Relaxed structures from a DFT study of the aqueous equilibrium [Ni(H2O)6]²⁺ + CHO2⁻ ⇌ [Ni(CHO2)(H2O)5]⁺ + H2O; ligand, in any protonation state: formate

They can include metastable forms and fragments. Learned potentials proposed many of the starting structures.

A dissolved species (1 C, 11 H, 1 Ni and 7 O atoms, charge +1, triplet), relaxed in B3LYP-D4 in a continuum of water:
20
pbc="F F F"
Ni 0.192 0.205 0.065
O -1.836 -2.124 -1.103
C -1.914 -1.008 -1.667
O -1.244 0.03 -1.379
H -2.637 -0.895 -2.505
O 0.622 2.115 -0.699
O -1.254 0.999 1.368
O -0.064 -1.73 0.779
O 1.646 -0.564 -1.247
O 1.617 0.602 1.56
H -0.774 -2.052 0.144
H 0.509 2.823 -0.044
H 0.026 2.35 -1.43
H -1.046 0.877 2.309
H -2.132 0.601 1.246
H -0.465 -1.754 1.663
H 2.299 0.099 -1.525
H 2.166 -1.287 -0.859
H 2.478 0.885 1.211
H 1.811 -0.172 2.114

A dissolved species (1 C, 9 H, 1 Ni and 6 O atoms, charge +1, triplet), relaxed in B3LYP-D4 in a continuum of water:
17
pbc="F F F"
Ni 0.058 -0.095 -0.018
O 0.763 -2.07 0.372
C -0.428 -2.484 0.291
O -1.373 -1.677 0.054
H -0.647 -3.561 0.427
O -1.157 1.543 -0.403
O 0.303 -0.404 -2.068
O 1.827 0.991 -0.023
O -0.142 0.23 2.035
H -1.106 2.257 0.254
H 2.374 0.841 0.766
H 0.459 0.405 -2.583
H -0.903 -0.233 2.422
H -0.254 1.163 2.283
H -1.007 1.97 -1.262
H -0.465 -0.83 -2.483
H 1.699 1.954 -0.064

A dissolved species (1 C, 11 H, 1 Ni and 7 O atoms, charge +1, triplet), relaxed in B3LYP-D4 in a continuum of water:
20
pbc="F F F"
Ni 0.173 0.134 0.105
O -1.776 -2.164 -1.242
C -1.92 -1.003 -1.692
O -1.295 0.034 -1.313
H -2.665 -0.845 -2.503
O 0.517 2.115 -0.499
O -1.269 0.696 1.528
O -0.003 -1.863 0.659
O 1.611 -0.473 -1.308
O 1.622 0.431 1.599
H -0.7 -2.16 -0.001
H 0.438 2.766 0.217
H -0.127 2.397 -1.17
H -2.038 1.145 1.14
H -0.933 1.301 2.208
H -0.407 -1.966 1.536
H 2.319 0.179 -1.443
H 2.066 -1.294 -1.057
H 2.378 0.969 1.312
H 2.01 -0.398 1.924

A dissolved species (1 C, 11 H, 1 Ni and 7 O atoms, charge +1, triplet), relaxed in B3LYP-D4 in a continuum of water:
20
pbc="F F F"
Ni 0.323 -0.127 -0.06
O -2.518 1.21 0.456
C -2.595 -0.016 0.212
O -1.613 -0.79 -0.016
H -3.599 -0.494 0.186
O 0.964 -1.743 1.112
O -0.207 1.589 -1.16
O 2.329 0.472 -0.184
O -0.007 1 1.681
O 0.618 -1.224 -1.816
H -1.094 1.813 -0.808
H 2.439 1.428 -0.319
H 1.492 -1.643 -1.88
H 0.578 -1.735 2.003
H 0.584 1.766 1.763
H -0.904 1.369 1.524
H -0.024 -1.944 -1.933
H 2.853 0.262 0.607
H 0.719 -2.605 0.737
H -0.337 1.413 -2.106

A dissolved species (1 C, 11 H, 1 Ni and 7 O atoms, charge +1, triplet), relaxed in B3LYP-D4 in a continuum of water:
20
pbc="F F F"
Ni 0.22 0.154 0.066
O -1.856 -2.122 -1.154
C -1.95 -0.977 -1.654
O -1.259 0.04 -1.341
H -2.708 -0.815 -2.451
O 0.491 2.144 -0.543
O -1.171 0.688 1.552
O 0.063 -1.846 0.601
O 1.669 -0.408 -1.349
O 1.714 0.504 1.505
H -0.699 -2.131 0.012
H 0.676 2.764 0.18
H -0.283 2.508 -1.004
H -2.083 0.486 1.284
H -1.172 1.64 1.746
H -0.238 -1.965 1.515
H 2.335 0.278 -1.521
H 2.174 -1.199 -1.099
H 2.573 0.114 1.272
H 1.503 0.146 2.383

A dissolved species with 12 outer waters (1 C, 35 H, 1 Ni and 19 O atoms, charge +1, triplet), relaxed in B3LYP-D4 in a continuum of water:
56
pbc="F F F"
Ni 0.029 0.341 -0.445
O -1.734 -1.949 -2.151
C -1.818 -0.779 -2.596
O -1.191 0.229 -2.151
H -2.493 -0.593 -3.459
O 0.035 2.451 -0.48
O -1.705 0.417 0.722
O 0.128 -1.759 -0.296
O 1.652 0.331 -1.788
O 1.247 0.579 1.22
H -0.566 -2.01 -0.969
H -0.111 2.818 0.432
H -0.588 2.951 -1.068
H -2.248 -0.401 0.809
H -1.567 0.729 1.647
H -0.209 -2.104 0.569
H 2.062 1.225 -1.783
H 2.403 -0.269 -1.564
H 2.218 0.666 1.064
H 1.114 -0.005 2
O 3.872 0.957 0.596
H 4.042 0.164 0.033
H 4.566 0.966 1.273
O 0.514 -0.874 3.417
H 0.025 -1.648 3.04
H 1.07 -1.212 4.134
O -0.879 -2.733 2.046
H -0.852 -3.693 2.177
H -1.823 -2.5 1.852
O -1.512 3.942 -2.142
H -2.466 3.86 -1.994
H -1.328 3.39 -2.943
O -0.849 2.145 -4.078
H 0.098 2.199 -4.279
H -0.927 1.425 -3.405
O 2.385 -3.328 -0.503
H 2.515 -3.711 0.378
H 1.552 -2.801 -0.434
O -3.259 -1.822 1.194
H -3.586 -2.338 0.41
H -4.031 -1.664 1.758
O -3.954 -3.14 -1.069
H -3.836 -4.101 -1.023
H -3.185 -2.809 -1.589
O -1.21 1.219 3.307
H -1.922 1.199 3.964
H -0.595 0.48 3.535
O -0.383 3.483 1.99
H -0.631 2.716 2.558
H 0.44 3.825 2.369
O 3.865 -1.171 -1.104
H 4.498 -1.36 -1.813
H 3.443 -2.038 -0.862
O 2.706 2.849 -1.177
H 3.196 2.359 -0.484
H 1.782 2.895 -0.843
